Relaxed structures: P-6m2 GaSe(0001) on P63mc BeO(11-20)

5 cells of GaSe(0001) on 3 of BeO(11-20), with [10-10] along [1-101]; the film is strained by +3.6% and −3.9% in the plane and +0.2% along its normal. The learned potential PET-MAD placed the film on the substrate, for up to three pairs of terminations. DFT then relaxed up to 6 Å on each side of the interface, with the rest of the substrate held and the rest of the film rigid, and the same atoms of each slab alone.

The interface (72 Be, 40 Ga, 72 O and 40 Se atoms), relaxed in r2SCAN+rVV10:
224
Lattice="4.3662 4.657 0 -8.7324 4.657 0 0 0 60.48" pbc="T T F"
O -3.793 3.904 7.008
O 0.573 3.904 7.008
O -5.976 5.413 7.008
O -1.61 5.413 7.008
O 2.756 5.413 7.008
O -3.793 8.561 7.008
Be -0.107 0.61 7.189
Be -6.658 4.052 7.189
Be -2.291 4.052 7.189
Be 2.075 4.052 7.189
Be -4.474 5.266 7.189
Be -0.107 5.266 7.189
Be -2.18 1.57 8.272
O 0.538 1.551 8.304
Be -4.364 3.09 8.271
O -1.646 3.109 8.303
Be 0.002 3.09 8.271
O 2.72 3.109 8.303
Be -6.546 6.227 8.272
O -3.828 6.208 8.304
Be -2.18 6.227 8.272
O 0.538 6.208 8.304
Be -4.364 7.746 8.271
O -1.646 7.766 8.303
Be -0.004 0.772 9.677
Be -6.554 3.886 9.677
O -3.833 3.877 9.661
Be -2.188 3.886 9.677
O 0.533 3.877 9.661
Be 2.179 3.886 9.677
O -6.017 5.438 9.661
Be -4.371 5.429 9.677
O -1.651 5.438 9.661
Be -0.004 5.429 9.677
O 2.715 5.438 9.661
O -3.833 8.534 9.661
Be -2.183 1.552 10.999
O 0.533 1.552 10.999
Be -4.366 3.105 10.999
O -1.65 3.105 10.999
Be 0 3.105 10.999
O 2.716 3.105 10.999
Be -6.549 6.209 10.999
O -3.833 6.209 10.999
Be -2.183 6.209 10.999
O 0.533 6.209 10.999
Be -4.366 7.762 10.999
O -1.65 7.762 10.999
Be 0 0.776 12.343
Be -6.549 3.881 12.343
O -3.833 3.881 12.343
Be -2.183 3.881 12.343
O 0.533 3.881 12.343
Be 2.183 3.881 12.343
O -6.016 5.433 12.343
Be -4.366 5.433 12.343
O -1.65 5.433 12.343
Be 0 5.433 12.343
O 2.716 5.433 12.343
O -3.833 8.538 12.343
Be -2.183 1.552 13.687
O 0.533 1.552 13.687
Be -4.366 3.105 13.687
O -1.65 3.105 13.687
Be 0 3.105 13.687
O 2.716 3.105 13.687
Be -6.549 6.209 13.687
O -3.833 6.209 13.687
Be -2.183 6.209 13.687
O 0.533 6.209 13.687
Be -4.366 7.762 13.687
O -1.65 7.762 13.687
Be 0 0.776 15.032
Be -6.549 3.881 15.032
O -3.833 3.881 15.032
Be -2.183 3.881 15.032
O 0.533 3.881 15.032
Be 2.183 3.881 15.032
O -6.016 5.433 15.032
Be -4.366 5.433 15.032
O -1.65 5.433 15.032
Be 0 5.433 15.032
O 2.716 5.433 15.032
O -3.833 8.538 15.032
Be -2.183 1.552 16.376
O 0.533 1.552 16.376
Be -4.366 3.105 16.376
O -1.65 3.105 16.376
Be 0 3.105 16.376
O 2.716 3.105 16.376
Be -6.549 6.209 16.376
O -3.833 6.209 16.376
Be -2.183 6.209 16.376
O 0.533 6.209 16.376
Be -4.366 7.762 16.376
O -1.65 7.762 16.376
Be 0 0.777 17.721
Be -6.55 3.88 17.722
O -3.832 3.881 17.72
Be -2.183 3.88 17.722
O 0.534 3.882 17.719
Be 2.183 3.881 17.722
O -6.015 5.432 17.719
Be -4.366 5.434 17.722
O -1.649 5.432 17.72
Be 0 5.435 17.722
O 2.717 5.433 17.721
O -3.833 8.538 17.721
Be -4.369 3.103 19.049
Be -0.002 3.103 19.046
Be -6.551 6.211 19.046
Be -2.185 6.212 19.048
O 0.531 1.548 19.061
Be -2.186 1.556 19.051
O -1.651 3.11 19.063
O 2.715 3.109 19.062
O -3.835 6.204 19.064
O 0.532 6.206 19.063
Be -4.368 7.758 19.05
O -1.652 7.766 19.063
O -3.833 3.88 20.427
O 0.537 3.881 20.426
O -6.015 5.434 20.426
O -1.647 5.435 20.425
O 2.716 5.438 20.432
O -3.831 8.534 20.429
Be 0 0.758 20.454
Be -6.549 3.893 20.459
Be -2.181 3.896 20.458
Be 2.189 3.898 20.457
Be -4.364 5.418 20.459
Be 0.004 5.423 20.46
Be -0.112 2.941 21.536
Be -6.662 6.376 21.538
Be -2.291 6.364 21.55
Be -2.289 1.714 21.569
Be -4.478 2.949 21.552
Be -4.467 7.602 21.565
O 0.565 1.575 21.709
O -1.613 3.087 21.72
O 2.755 3.08 21.715
O -3.797 6.227 21.722
O 0.567 6.241 21.721
O -1.62 7.732 21.72
Se -1.96 1.431 24.639
Se -4.581 4.247 24.612
Se -1.101 5.179 24.601
Se -3.72 7.987 24.625
Se 1.53 2.393 24.69
Ga -0.541 3.054 25.788
Ga 2.982 3.983 25.81
Ga -6.63 4.901 25.788
Ga -3.141 5.843 25.767
Ga 0.342 6.769 25.766
Ga -0.527 3.052 28.219
Ga 2.975 3.983 28.228
Ga -6.631 4.906 28.218
Ga -3.142 5.843 28.207
Ga 0.351 6.771 28.206
Se -1.966 1.452 29.371
Se 1.527 2.383 29.371
Se -4.586 4.246 29.371
Se -1.093 5.177 29.371
Se -3.712 7.972 29.371
Se 0.074 0.804 32.652
Se -2.546 3.599 32.652
Se 0.947 4.53 32.652
Se -5.165 6.393 32.652
Se -1.672 7.324 32.652
Ga -1.975 1.469 33.811
Ga 1.518 2.4 33.811
Ga -4.595 4.263 33.811
Ga -1.102 5.194 33.811
Ga -3.722 7.988 33.811
Ga -1.973 1.467 36.242
Ga 1.52 2.398 36.242
Ga -4.593 4.261 36.242
Ga -1.1 5.192 36.242
Ga -3.72 7.986 36.242
Se 0.074 0.804 37.4
Se -2.546 3.598 37.4
Se 0.948 4.529 37.4
Se -5.165 6.392 37.4
Se -1.672 7.324 37.4
Se -1.968 1.45 40.68
Se 1.525 2.382 40.68
Se -4.588 4.245 40.68
Se -1.095 5.176 40.68
Se -3.714 7.97 40.68
Ga -0.524 3.044 41.838
Ga 2.969 3.975 41.838
Ga -6.636 4.906 41.838
Ga -3.143 5.838 41.838
Ga 0.349 6.769 41.838
Ga -0.52 3.043 44.268
Ga 2.973 3.974 44.268
Ga -6.633 4.906 44.268
Ga -3.14 5.837 44.268
Ga 0.353 6.769 44.268
Se -1.966 1.452 45.426
Se 1.527 2.383 45.426
Se -4.586 4.246 45.426
Se -1.093 5.177 45.426
Se -3.712 7.972 45.426
Se 0.074 0.804 48.707
Se -2.546 3.599 48.707
Se 0.947 4.53 48.707
Se -5.165 6.393 48.707
Se -1.672 7.324 48.707
Ga -1.975 1.47 49.865
Ga 1.518 2.401 49.865
Ga -4.595 4.264 49.865
Ga -1.101 5.195 49.865
Ga -3.721 7.989 49.865
Ga -1.977 1.469 52.303
Ga 1.516 2.4 52.303
Ga -4.596 4.263 52.303
Ga -1.103 5.194 52.303
Ga -3.723 7.988 52.303
Se 0.072 0.807 53.463
Se -2.548 3.601 53.463
Se 0.945 4.532 53.463
Se -5.168 6.395 53.463
Se -1.675 7.326 53.463

The strained slab of P-6m2 GaSe(0001) alone (40 Ga and 40 Se atoms), relaxed in r2SCAN+rVV10:
80
Lattice="4.3662 4.657 0 -8.7324 4.657 0 0 0 43.2" pbc="T T F"
Se -1.968 1.457 7.175
Se 1.524 2.389 7.176
Se -4.588 4.252 7.177
Se -1.095 5.183 7.176
Se -3.715 7.978 7.177
Ga -0.524 3.051 8.336
Ga 2.968 3.983 8.336
Ga -6.637 4.914 8.336
Ga -3.143 5.847 8.336
Ga 0.35 6.777 8.336
Ga -0.523 3.05 10.772
Ga 2.97 3.981 10.774
Ga -6.635 4.912 10.774
Ga -3.142 5.844 10.774
Ga 0.351 6.775 10.774
Se -1.966 1.454 11.933
Se 1.527 2.385 11.933
Se -4.586 4.248 11.933
Se -1.093 5.179 11.933
Se -3.713 7.974 11.933
Se 0.074 0.806 15.214
Se -2.546 3.6 15.214
Se 0.947 4.532 15.214
Se -5.165 6.395 15.214
Se -1.673 7.326 15.214
Ga -1.975 1.471 16.373
Ga 1.518 2.402 16.373
Ga -4.595 4.265 16.373
Ga -1.102 5.196 16.373
Ga -3.722 7.99 16.373
Ga -1.974 1.469 18.803
Ga 1.519 2.4 18.803
Ga -4.593 4.263 18.803
Ga -1.1 5.194 18.803
Ga -3.72 7.988 18.803
Se 0.074 0.806 19.962
Se -2.546 3.6 19.962
Se 0.947 4.532 19.962
Se -5.165 6.394 19.962
Se -1.672 7.326 19.962
Se -1.968 1.452 23.242
Se 1.525 2.384 23.242
Se -4.588 4.247 23.242
Se -1.095 5.178 23.242
Se -3.715 7.972 23.242
Ga -0.524 3.046 24.4
Ga 2.969 3.977 24.4
Ga -6.637 4.908 24.4
Ga -3.144 5.84 24.4
Ga 0.349 6.771 24.4
Ga -0.52 3.045 26.829
Ga 2.973 3.976 26.829
Ga -6.633 4.908 26.829
Ga -3.14 5.839 26.829
Ga 0.353 6.771 26.829
Se -1.966 1.454 27.987
Se 1.527 2.385 27.987
Se -4.586 4.248 27.987
Se -1.093 5.179 27.987
Se -3.713 7.974 27.987
Se 0.074 0.806 31.268
Se -2.546 3.6 31.268
Se 0.947 4.532 31.268
Se -5.165 6.395 31.268
Se -1.673 7.326 31.268
Ga -1.975 1.472 32.427
Ga 1.518 2.403 32.427
Ga -4.595 4.266 32.427
Ga -1.102 5.197 32.427
Ga -3.721 7.991 32.427
Ga -1.977 1.471 34.865
Ga 1.516 2.402 34.865
Ga -4.597 4.265 34.865
Ga -1.104 5.196 34.865
Ga -3.723 7.99 34.865
Se 0.072 0.809 36.025
Se -2.548 3.603 36.025
Se 0.945 4.534 36.025
Se -5.168 6.397 36.025
Se -1.675 7.328 36.025

The interface (72 Be, 40 Ga, 72 O and 40 Se atoms), relaxed in r2SCAN+rVV10:
224
Lattice="4.3662 4.657 0 -8.7324 4.657 0 0 0 60.48" pbc="T T F"
O -3.793 3.904 7.011
O 0.573 3.904 7.011
O -5.976 5.413 7.01
O -1.61 5.413 7.01
O 2.756 5.413 7.01
O -3.793 8.561 7.011
Be -0.107 0.61 7.191
Be -6.658 4.052 7.191
Be -2.291 4.052 7.191
Be 2.075 4.052 7.191
Be -4.474 5.266 7.191
Be -0.107 5.266 7.191
Be -2.18 1.57 8.274
O 0.538 1.551 8.306
Be -4.364 3.09 8.274
O -1.646 3.109 8.305
Be 0.002 3.09 8.274
O 2.72 3.109 8.305
Be -6.546 6.227 8.274
O -3.828 6.208 8.306
Be -2.18 6.227 8.274
O 0.538 6.208 8.306
Be -4.364 7.746 8.274
O -1.646 7.766 8.305
Be -0.004 0.772 9.679
Be -6.554 3.886 9.68
O -3.833 3.877 9.664
Be -2.188 3.886 9.68
O 0.533 3.877 9.664
Be 2.179 3.886 9.68
O -6.017 5.438 9.664
Be -4.371 5.429 9.679
O -1.651 5.438 9.664
Be -0.004 5.429 9.679
O 2.715 5.438 9.664
O -3.833 8.534 9.664
Be -2.183 1.552 11.001
O 0.533 1.552 11.001
Be -4.366 3.105 11.001
O -1.65 3.105 11.001
Be 0 3.105 11.001
O 2.716 3.105 11.001
Be -6.549 6.209 11.001
O -3.833 6.209 11.001
Be -2.183 6.209 11.001
O 0.533 6.209 11.001
Be -4.366 7.762 11.001
O -1.65 7.762 11.001
Be 0 0.776 12.346
Be -6.549 3.881 12.346
O -3.833 3.881 12.346
Be -2.183 3.881 12.346
O 0.533 3.881 12.346
Be 2.183 3.881 12.346
O -6.016 5.433 12.346
Be -4.366 5.433 12.346
O -1.65 5.433 12.346
Be 0 5.433 12.346
O 2.716 5.433 12.346
O -3.833 8.538 12.346
Be -2.183 1.552 13.69
O 0.533 1.552 13.69
Be -4.366 3.105 13.69
O -1.65 3.105 13.69
Be 0 3.105 13.69
O 2.716 3.105 13.69
Be -6.549 6.209 13.69
O -3.833 6.209 13.69
Be -2.183 6.209 13.69
O 0.533 6.209 13.69
Be -4.366 7.762 13.69
O -1.65 7.762 13.69
Be 0 0.776 15.034
Be -6.549 3.881 15.034
O -3.833 3.881 15.034
Be -2.183 3.881 15.034
O 0.533 3.881 15.034
Be 2.183 3.881 15.034
O -6.016 5.433 15.034
Be -4.366 5.433 15.034
O -1.65 5.433 15.034
Be 0 5.433 15.034
O 2.716 5.433 15.034
O -3.833 8.538 15.034
Be -2.183 1.552 16.379
O 0.533 1.552 16.379
Be -4.366 3.105 16.379
O -1.65 3.105 16.379
Be 0 3.105 16.379
O 2.716 3.105 16.379
Be -6.549 6.209 16.379
O -3.833 6.209 16.379
Be -2.183 6.209 16.379
O 0.533 6.209 16.379
Be -4.366 7.762 16.379
O -1.65 7.762 16.379
Be 0 0.776 17.724
Be -6.549 3.88 17.725
O -3.832 3.881 17.723
Be -2.183 3.88 17.725
O 0.534 3.882 17.722
Be 2.184 3.881 17.724
O -6.015 5.432 17.722
Be -4.366 5.434 17.725
O -1.649 5.432 17.722
Be 0.001 5.434 17.725
O 2.717 5.433 17.724
O -3.832 8.538 17.723
Be -0.001 3.103 19.048
Be -6.551 6.211 19.048
Be -2.185 6.211 19.05
O 0.531 1.548 19.063
Be -2.186 1.556 19.054
Be -4.368 3.103 19.051
O -1.651 3.11 19.066
O 2.715 3.109 19.065
O -3.834 6.204 19.066
O 0.532 6.205 19.066
Be -4.368 7.758 19.053
O -1.652 7.766 19.066
O -3.833 3.879 20.43
O 0.537 3.881 20.428
O -6.015 5.434 20.429
O -1.647 5.434 20.427
O 2.716 5.437 20.434
O -3.831 8.534 20.431
Be 0 0.758 20.457
Be -6.549 3.893 20.461
Be -2.182 3.896 20.46
Be 2.189 3.897 20.459
Be -4.364 5.418 20.461
Be 0.004 5.423 20.463
Be -0.112 2.941 21.538
Be -6.661 6.376 21.541
Be -2.288 1.713 21.572
Be -4.478 2.949 21.556
Be -2.291 6.364 21.551
Be -4.467 7.602 21.566
O 0.565 1.575 21.712
O -1.613 3.087 21.722
O 2.756 3.08 21.717
O -3.797 6.226 21.724
O 0.568 6.24 21.724
O -1.62 7.732 21.722
Se -1.929 1.396 24.637
Se -4.549 4.212 24.613
Se -1.069 5.145 24.602
Se -3.689 7.953 24.627
Se 1.562 2.356 24.692
Ga -0.51 3.018 25.787
Ga 3.013 3.949 25.811
Ga -6.598 4.866 25.79
Ga -3.11 5.808 25.768
Ga 0.375 6.734 25.766
Ga -0.496 3.02 28.219
Ga 3.006 3.952 28.228
Ga -6.6 4.875 28.219
Ga -3.112 5.812 28.208
Ga 0.382 6.74 28.206
Se -1.935 1.42 29.372
Se 1.558 2.351 29.372
Se -4.555 4.214 29.372
Se -1.062 5.146 29.372
Se -3.681 7.94 29.372
Se -0.484 2.998 32.652
Se 3.009 3.929 32.652
Se -6.597 4.86 32.652
Se -3.104 5.792 32.652
Se 0.389 6.723 32.652
Ga 0.087 0.865 33.81
Ga -2.533 3.66 33.81
Ga 0.96 4.591 33.81
Ga -5.153 6.454 33.81
Ga -1.66 7.385 33.81
Ga 0.09 0.865 36.24
Ga -2.529 3.659 36.24
Ga 0.964 4.59 36.24
Ga -5.149 6.453 36.24
Ga -1.656 7.385 36.24
Se -0.482 2.999 37.398
Se 3.011 3.931 37.398
Se -6.595 4.862 37.398
Se -3.102 5.793 37.398
Se 0.391 6.725 37.398
Se -1.935 1.42 40.679
Se 1.558 2.352 40.679
Se -4.555 4.215 40.679
Se -1.062 5.146 40.679
Se -3.682 7.94 40.679
Ga -0.491 3.016 41.838
Ga 3.002 3.948 41.838
Ga -6.604 4.879 41.838
Ga -3.111 5.81 41.838
Ga 0.382 6.742 41.838
Ga -0.489 3.014 44.268
Ga 3.003 3.946 44.268
Ga -6.602 4.877 44.268
Ga -3.109 5.808 44.268
Ga 0.384 6.74 44.268
Se -1.935 1.42 45.427
Se 1.558 2.351 45.427
Se -4.555 4.214 45.427
Se -1.062 5.146 45.427
Se -3.681 7.94 45.427
Se -0.484 2.998 48.707
Se 3.009 3.929 48.707
Se -6.597 4.86 48.707
Se -3.104 5.792 48.707
Se 0.389 6.723 48.707
Ga 0.087 0.868 49.866
Ga -2.533 3.662 49.866
Ga 0.96 4.594 49.866
Ga -5.153 6.456 49.866
Ga -1.66 7.388 49.866
Ga 0.084 0.87 52.304
Ga -2.535 3.664 52.304
Ga 0.958 4.596 52.304
Ga -5.155 6.458 52.304
Ga -1.662 7.39 52.304
Se -0.487 3.002 53.464
Se 3.006 3.934 53.464
Se -6.6 4.865 53.464
Se -3.107 5.796 53.464
Se 0.386 6.728 53.464

The strained slab of P-6m2 GaSe(0001) alone (40 Ga and 40 Se atoms), relaxed in r2SCAN+rVV10:
80
Lattice="4.3662 4.657 0 -8.7324 4.657 0 0 0 43.2" pbc="T T F"
Se -1.936 1.421 7.176
Se 1.558 2.352 7.177
Se -4.555 4.215 7.176
Se -1.063 5.146 7.176
Se -3.681 7.939 7.176
Ga -0.492 3.014 8.336
Ga 3.003 3.947 8.336
Ga -6.604 4.877 8.337
Ga -3.111 5.808 8.337
Ga 0.382 6.74 8.335
Ga -0.49 3.015 10.774
Ga 3.003 3.947 10.774
Ga -6.602 4.878 10.774
Ga -3.11 5.809 10.774
Ga 0.383 6.741 10.773
Se -1.934 1.419 11.933
Se 1.559 2.35 11.933
Se -4.553 4.213 11.933
Se -1.06 5.145 11.933
Se -3.68 7.939 11.933
Se -0.483 2.997 15.213
Se 3.01 3.928 15.213
Se -6.596 4.86 15.213
Se -3.103 5.791 15.213
Se 0.39 6.722 15.213
Ga 0.088 0.865 16.371
Ga -2.532 3.659 16.371
Ga 0.961 4.59 16.371
Ga -5.151 6.453 16.371
Ga -1.659 7.384 16.371
Ga 0.092 0.864 18.801
Ga -2.528 3.658 18.801
Ga 0.965 4.59 18.801
Ga -5.148 6.452 18.801
Ga -1.655 7.384 18.801
Se -0.481 2.998 19.959
Se 3.012 3.93 19.959
Se -6.594 4.861 19.959
Se -3.101 5.793 19.959
Se 0.392 6.724 19.959
Se -1.934 1.419 23.239
Se 1.559 2.351 23.239
Se -4.553 4.214 23.239
Se -1.06 5.145 23.239
Se -3.68 7.939 23.239
Ga -0.49 3.015 24.399
Ga 3.003 3.947 24.399
Ga -6.603 4.878 24.399
Ga -3.11 5.809 24.399
Ga 0.383 6.741 24.399
Ga -0.488 3.013 26.829
Ga 3.005 3.945 26.829
Ga -6.601 4.876 26.829
Ga -3.108 5.807 26.829
Ga 0.385 6.739 26.829
Se -1.934 1.419 27.988
Se 1.559 2.35 27.988
Se -4.553 4.213 27.988
Se -1.06 5.145 27.988
Se -3.68 7.939 27.988
Se -0.483 2.997 31.268
Se 3.01 3.928 31.268
Se -6.596 4.86 31.268
Se -3.103 5.791 31.268
Se 0.39 6.722 31.268
Ga 0.088 0.867 32.427
Ga -2.532 3.661 32.427
Ga 0.961 4.593 32.427
Ga -5.151 6.456 32.427
Ga -1.659 7.387 32.427
Ga 0.086 0.869 34.864
Ga -2.534 3.663 34.864
Ga 0.959 4.595 34.864
Ga -5.154 6.458 34.864
Ga -1.661 7.389 34.864
Se -0.486 3.001 36.024
Se 3.007 3.933 36.024
Se -6.598 4.864 36.024
Se -3.106 5.796 36.024
Se 0.387 6.727 36.024
